Relaxed structures from a DFT study of the reaction SiHCl3(g) → SiHCl2* + Cl* (dissociative adsorption) at the two atoms of one dimer (bare Ge and bare Ge) on otherwise Cl-covered Ge(001)-2×1

They can include metastable forms and reference structures, such as a clean host or a free molecule. Learned potentials proposed many of the starting structures, and made any amorphous part.

A slab (Cl17Ge112H33Si), relaxed in r2SCAN+rVV10 with the first 64 atoms held:
163
Lattice="16.001 0 0 0 16.001 0 0 0 27.5" pbc="T T F"
H 2 0.829 6
H 6 0.829 6
H 10.001 0.829 6
H 14.001 0.829 6
H 2 3.171 6
H 6 3.171 6
H 10.001 3.171 6
H 14.001 3.171 6
H 2 4.829 6
H 6 4.829 6
H 10.001 4.829 6
H 14.001 4.829 6
H 2 7.171 6
H 6 7.171 6
H 10.001 7.171 6
H 14.001 7.171 6
H 2 8.83 6
H 6 8.83 6
H 10.001 8.83 6
H 14.001 8.83 6
H 2 11.172 6
H 6 11.172 6
H 10.001 11.172 6
H 14.001 11.172 6
H 2 12.83 6
H 6 12.83 6
H 10.001 12.83 6
H 14.001 12.83 6
H 2 15.172 6
H 6 15.172 6
H 10.001 15.172 6
H 14.001 15.172 6
Ge 2 2 7
Ge 6 2 7
Ge 10.001 2 7
Ge 14.001 2 7
Ge 2 6 7
Ge 6 6 7
Ge 10.001 6 7
Ge 14.001 6 7
Ge 2 10.001 7
Ge 6 10.001 7
Ge 10.001 10.001 7
Ge 14.001 10.001 7
Ge 2 14.001 7
Ge 6 14.001 7
Ge 10.001 14.001 7
Ge 14.001 14.001 7
Ge 0 2 8.414
Ge 4 2 8.414
Ge 8.001 2 8.414
Ge 12.001 2 8.414
Ge 0 6 8.414
Ge 4 6 8.414
Ge 8.001 6 8.414
Ge 12.001 6 8.414
Ge 0 10.001 8.414
Ge 4 10.001 8.414
Ge 8.001 10.001 8.414
Ge 12.001 10.001 8.414
Ge 0 14.001 8.414
Ge 4 14.001 8.414
Ge 8.001 14.001 8.414
Ge 12.001 14.001 8.414
Ge 4.03 0 9.824
Ge 7.978 0 9.826
Ge 12.028 0 9.824
Ge 15.973 0 9.822
Ge 4.027 4.001 9.824
Ge 7.976 4.001 9.825
Ge 12.027 3.999 9.824
Ge 15.965 4.002 9.826
Ge 4.023 8 9.819
Ge 7.976 8.001 9.816
Ge 12.034 8 9.82
Ge 15.969 8.001 9.82
Ge 4.027 12 9.823
Ge 7.976 12.001 9.825
Ge 12.029 12.001 9.822
Ge 15.966 11.999 9.826
Ge 10.002 8 11.147
Ge 2 0 11.159
Ge 10.004 0.001 11.17
Ge 1.997 3.999 11.157
Ge 10.002 4 11.167
Ge 1.996 8 11.155
Ge 1.998 12.001 11.157
Ge 10.004 12.004 11.163
Ge 6.004 0.001 11.312
Ge 14.002 0 11.31
Ge 6.003 4 11.311
Ge 13.992 4.011 11.32
Ge 6 8 11.295
Ge 14.005 8 11.312
Ge 6.003 12.001 11.309
Ge 13.993 11.989 11.32
Ge 1.999 2 12.535
Ge 10.005 2.002 12.548
Ge 1.994 6 12.53
Ge 10.03 6.011 12.533
Ge 1.995 10 12.531
Ge 10.035 9.993 12.526
Ge 1.999 14 12.535
Ge 10.006 14 12.546
Ge 6.004 2.002 12.771
Ge 13.997 2.001 12.764
Ge 5.999 6.011 12.759
Ge 13.96 6.01 12.782
Ge 5.998 9.99 12.756
Ge 13.96 9.99 12.781
Ge 6.002 14 12.768
Ge 13.997 13.999 12.764
Ge 0.086 2 14.077
Ge 3.911 1.999 14.077
Ge 8.091 2.006 14.093
Ge 11.918 2.012 14.094
Ge 0.073 5.998 14.063
Ge 3.907 6.001 14.073
Ge 8.097 6.003 14.065
Ge 11.887 6.155 14.132
Ge 11.888 9.839 14.13
Ge 0.073 10.001 14.063
Ge 3.908 10 14.075
Ge 8.1 9.993 14.051
Ge 0.087 14 14.077
Ge 3.911 14.001 14.078
Ge 8.09 13.998 14.088
Ge 11.918 13.989 14.095
Ge 9.036 8.001 15.131
Ge 0.738 -0.001 15.331
Ge 3.259 0 15.333
Ge 8.746 -0.001 15.341
Ge 11.27 0 15.343
Ge 0.735 4.005 15.326
Ge 3.257 4.001 15.328
Ge 8.783 4.015 15.319
Ge 11.305 4.066 15.291
Ge 0.723 7.999 15.314
Ge 3.244 8 15.323
Ge 11.302 11.931 15.284
Ge 0.735 11.994 15.326
Ge 3.257 12 15.329
Ge 8.779 11.983 15.301
Ge 11.52 7.997 15.826
Cl 4.002 4.008 17.35
Cl 11.987 4.073 17.346
Cl 15.956 8 17.331
Cl 8.028 11.908 17.339
Cl 3.998 0 17.355
Cl 0.003 4.004 17.352
Cl 8.044 4.092 17.351
Cl 3.986 7.997 17.354
Cl 7.686 8.052 17.358
Cl 11.96 11.918 17.351
Cl -0.001 11.995 17.351
Cl 4.003 11.991 17.351
Cl 0.001 15.999 17.354
Cl 8.011 15.994 17.366
Cl 11.992 15.998 17.371
H 10.004 9.606 18.139
Si 9.123 8.633 18.788
Cl 10.108 6.965 19.332
Cl 8.08 9.424 20.314

A slab (Cl17Ge112H33Si), relaxed in r2SCAN+rVV10 with the first 64 atoms held:
163
Lattice="16.001 0 0 0 16.001 0 0 0 27.5" pbc="T T F"
H 2 0.829 6
H 6 0.829 6
H 10.001 0.829 6
H 14.001 0.829 6
H 2 3.171 6
H 6 3.171 6
H 10.001 3.171 6
H 14.001 3.171 6
H 2 4.829 6
H 6 4.829 6
H 10.001 4.829 6
H 14.001 4.829 6
H 2 7.171 6
H 6 7.171 6
H 10.001 7.171 6
H 14.001 7.171 6
H 2 8.83 6
H 6 8.83 6
H 10.001 8.83 6
H 14.001 8.83 6
H 2 11.172 6
H 6 11.172 6
H 10.001 11.172 6
H 14.001 11.172 6
H 2 12.83 6
H 6 12.83 6
H 10.001 12.83 6
H 14.001 12.83 6
H 2 15.172 6
H 6 15.172 6
H 10.001 15.172 6
H 14.001 15.172 6
Ge 2 2 7
Ge 6 2 7
Ge 10.001 2 7
Ge 14.001 2 7
Ge 2 6 7
Ge 6 6 7
Ge 10.001 6 7
Ge 14.001 6 7
Ge 2 10.001 7
Ge 6 10.001 7
Ge 10.001 10.001 7
Ge 14.001 10.001 7
Ge 2 14.001 7
Ge 6 14.001 7
Ge 10.001 14.001 7
Ge 14.001 14.001 7
Ge 0 2 8.414
Ge 4 2 8.414
Ge 8.001 2 8.414
Ge 12.001 2 8.414
Ge 0 6 8.414
Ge 4 6 8.414
Ge 8.001 6 8.414
Ge 12.001 6 8.414
Ge 0 10.001 8.414
Ge 4 10.001 8.414
Ge 8.001 10.001 8.414
Ge 12.001 10.001 8.414
Ge 0 14.001 8.414
Ge 4 14.001 8.414
Ge 8.001 14.001 8.414
Ge 12.001 14.001 8.414
Ge 4.028 0 9.822
Ge 7.975 0 9.821
Ge 12.033 0 9.819
Ge 15.975 0 9.821
Ge 4.028 4.001 9.824
Ge 7.976 4.002 9.825
Ge 12.027 4.001 9.824
Ge 15.966 4.002 9.826
Ge 4.025 8 9.821
Ge 7.978 8.001 9.819
Ge 12.034 8 9.822
Ge 15.968 8.001 9.822
Ge 4.028 11.999 9.824
Ge 7.976 12 9.825
Ge 12.028 12 9.824
Ge 15.966 11.999 9.826
Ge 2.001 0 11.16
Ge 10.005 0 11.152
Ge 1.998 4 11.157
Ge 10.002 4.003 11.166
Ge 1.997 8 11.155
Ge 10.003 8.001 11.154
Ge 1.998 12.001 11.157
Ge 10.002 11.998 11.166
Ge 6.002 0 11.307
Ge 14.005 0 11.306
Ge 6.004 4.002 11.311
Ge 13.993 4.012 11.319
Ge 6.002 8 11.299
Ge 14.004 8 11.316
Ge 6.003 11.999 11.311
Ge 13.994 11.989 11.319
Ge 2 2.001 12.535
Ge 10.008 1.996 12.529
Ge 1.996 6.001 12.532
Ge 10.034 6.01 12.541
Ge 1.996 10 12.532
Ge 10.034 9.991 12.542
Ge 2 14 12.535
Ge 10.008 14.006 12.528
Ge 6.003 2 12.764
Ge 13.999 2.001 12.759
Ge 6.003 6.012 12.763
Ge 13.96 6.009 12.786
Ge 6.003 9.99 12.763
Ge 13.96 9.992 12.786
Ge 6.003 14.001 12.764
Ge 13.999 14 12.759
Ge 0.087 2 14.076
Ge 3.913 2 14.077
Ge 8.097 1.999 14.068
Ge 11.915 2.009 14.076
Ge 0.074 6 14.064
Ge 3.909 6.001 14.075
Ge 8.1 6.005 14.077
Ge 11.891 6.156 14.144
Ge 11.891 9.845 14.145
Ge 0.074 10.001 14.064
Ge 3.91 10.001 14.075
Ge 8.099 9.996 14.077
Ge 0.086 14 14.076
Ge 3.913 14.002 14.078
Ge 8.097 14.002 14.068
Ge 11.915 13.993 14.075
Ge 9.055 8 15.147
Ge 0.739 0 15.33
Ge 3.259 0.001 15.332
Ge 8.748 0 15.328
Ge 11.27 0.001 15.33
Ge 0.736 4.005 15.325
Ge 3.257 4.001 15.328
Ge 8.778 3.998 15.306
Ge 11.305 4.053 15.285
Ge 0.724 8 15.317
Ge 3.244 8.001 15.322
Ge 11.306 11.949 15.285
Ge 0.736 11.995 15.325
Ge 3.256 12.001 15.327
Ge 8.777 12.003 15.307
Ge 11.534 8.001 15.845
Cl 7.962 3.985 17.311
Cl 12.035 3.984 17.324
Cl 15.972 7.999 17.339
Cl 7.957 12.018 17.31
Cl 12.04 12.023 17.322
Cl 0.003 -0.001 17.353
Cl 3.997 0.001 17.355
Cl 8.009 0 17.351
Cl 11.997 0.001 17.357
Cl 0.01 4.005 17.353
Cl 3.991 4.01 17.354
Cl 3.976 8.001 17.358
Cl 7.662 7.998 17.418
Cl 0.011 11.994 17.353
Cl 3.989 11.993 17.354
Cl 10.056 9.66 19.039
Cl 10.046 6.345 19.059
Si 8.918 8.006 19.104
H 7.987 8.015 20.234

A slab (Cl17Ge112H33Si), relaxed in r2SCAN+rVV10 with the first 64 atoms held:
163
Lattice="16.001 0 0 0 16.001 0 0 0 27.5" pbc="T T F"
H 2 0.829 6
H 6 0.829 6
H 10.001 0.829 6
H 14.001 0.829 6
H 2 3.171 6
H 6 3.171 6
H 10.001 3.171 6
H 14.001 3.171 6
H 2 4.829 6
H 6 4.829 6
H 10.001 4.829 6
H 14.001 4.829 6
H 2 7.171 6
H 6 7.171 6
H 10.001 7.171 6
H 14.001 7.171 6
H 2 8.83 6
H 6 8.83 6
H 10.001 8.83 6
H 14.001 8.83 6
H 2 11.172 6
H 6 11.172 6
H 10.001 11.172 6
H 14.001 11.172 6
H 2 12.83 6
H 6 12.83 6
H 10.001 12.83 6
H 14.001 12.83 6
H 2 15.172 6
H 6 15.172 6
H 10.001 15.172 6
H 14.001 15.172 6
Ge 2 2 7
Ge 6 2 7
Ge 10.001 2 7
Ge 14.001 2 7
Ge 2 6 7
Ge 6 6 7
Ge 10.001 6 7
Ge 14.001 6 7
Ge 2 10.001 7
Ge 6 10.001 7
Ge 10.001 10.001 7
Ge 14.001 10.001 7
Ge 2 14.001 7
Ge 6 14.001 7
Ge 10.001 14.001 7
Ge 14.001 14.001 7
Ge 0 2 8.414
Ge 4 2 8.414
Ge 8.001 2 8.414
Ge 12.001 2 8.414
Ge 0 6 8.414
Ge 4 6 8.414
Ge 8.001 6 8.414
Ge 12.001 6 8.414
Ge 0 10.001 8.414
Ge 4 10.001 8.414
Ge 8.001 10.001 8.414
Ge 12.001 10.001 8.414
Ge 0 14.001 8.414
Ge 4 14.001 8.414
Ge 8.001 14.001 8.414
Ge 12.001 14.001 8.414
Ge 4.03 0 9.824
Ge 7.978 0 9.825
Ge 12.028 0 9.824
Ge 15.973 0 9.822
Ge 4.028 4.001 9.824
Ge 7.976 4.001 9.825
Ge 12.027 3.999 9.824
Ge 15.966 4.002 9.826
Ge 4.024 8 9.82
Ge 7.976 8 9.816
Ge 12.035 8 9.82
Ge 15.969 8.001 9.82
Ge 4.028 12 9.823
Ge 7.976 12.001 9.824
Ge 12.029 12.002 9.822
Ge 15.966 12 9.825
Ge 10.003 7.999 11.146
Ge 2 0 11.158
Ge 10.004 0 11.169
Ge 1.998 4 11.156
Ge 10.003 4 11.166
Ge 1.997 8 11.154
Ge 1.998 12.001 11.156
Ge 10.004 12.003 11.162
Ge 6.005 0.001 11.311
Ge 14.002 0 11.309
Ge 6.003 4 11.311
Ge 13.993 4.011 11.319
Ge 6.001 8 11.295
Ge 14.005 8 11.311
Ge 6.003 12.001 11.309
Ge 13.994 11.99 11.318
Ge 1.999 2 12.533
Ge 10.006 2.001 12.545
Ge 1.995 6.001 12.53
Ge 10.031 6.01 12.532
Ge 1.996 10 12.53
Ge 10.035 9.992 12.524
Ge 1.999 14.001 12.533
Ge 10.007 13.998 12.545
Ge 6.005 2.001 12.77
Ge 13.998 2.001 12.762
Ge 5.999 6.011 12.759
Ge 13.961 6.01 12.781
Ge 5.998 9.99 12.755
Ge 13.962 9.991 12.779
Ge 6.003 14 12.768
Ge 13.998 13.999 12.763
Ge 0.087 2 14.075
Ge 3.911 2 14.075
Ge 8.093 2.006 14.09
Ge 11.918 2.013 14.09
Ge 0.074 5.999 14.062
Ge 3.908 6.002 14.074
Ge 8.097 6 14.066
Ge 11.889 6.156 14.13
Ge 11.89 9.841 14.126
Ge 0.074 10.001 14.061
Ge 3.908 9.999 14.074
Ge 8.1 9.993 14.051
Ge 0.087 14.001 14.074
Ge 3.91 14.001 14.075
Ge 8.091 13.997 14.087
Ge 11.919 13.989 14.092
Ge 9.038 8 15.131
Ge 0.738 0 15.33
Ge 3.259 0.001 15.331
Ge 8.748 0 15.338
Ge 11.271 0.001 15.339
Ge 0.735 4.005 15.324
Ge 3.257 4.001 15.327
Ge 8.785 4.013 15.319
Ge 11.307 4.065 15.288
Ge 0.722 8 15.315
Ge 3.244 8.001 15.325
Ge 11.303 11.931 15.281
Ge 0.734 11.994 15.323
Ge 3.256 12 15.326
Ge 8.782 11.982 15.303
Ge 11.522 8 15.82
Cl 4 4.006 17.349
Cl 8.039 4.08 17.348
Cl 11.999 4.058 17.339
Cl 15.955 8 17.332
Cl 8.038 11.91 17.343
Cl 11.966 11.913 17.347
Cl 3.999 11.995 17.349
Cl 15.996 11.995 17.346
Cl 0.002 -0.001 17.352
Cl 4.002 0.001 17.351
Cl 0.005 4.005 17.35
Cl 3.984 7.999 17.356
Cl 7.68 8.075 17.354
Cl 8.011 15.996 17.362
Cl 11.995 15.995 17.366
H 9.984 9.591 18.244
Si 9.104 8.574 18.825
Cl 10.093 6.882 19.282
Cl 8.044 9.272 20.385
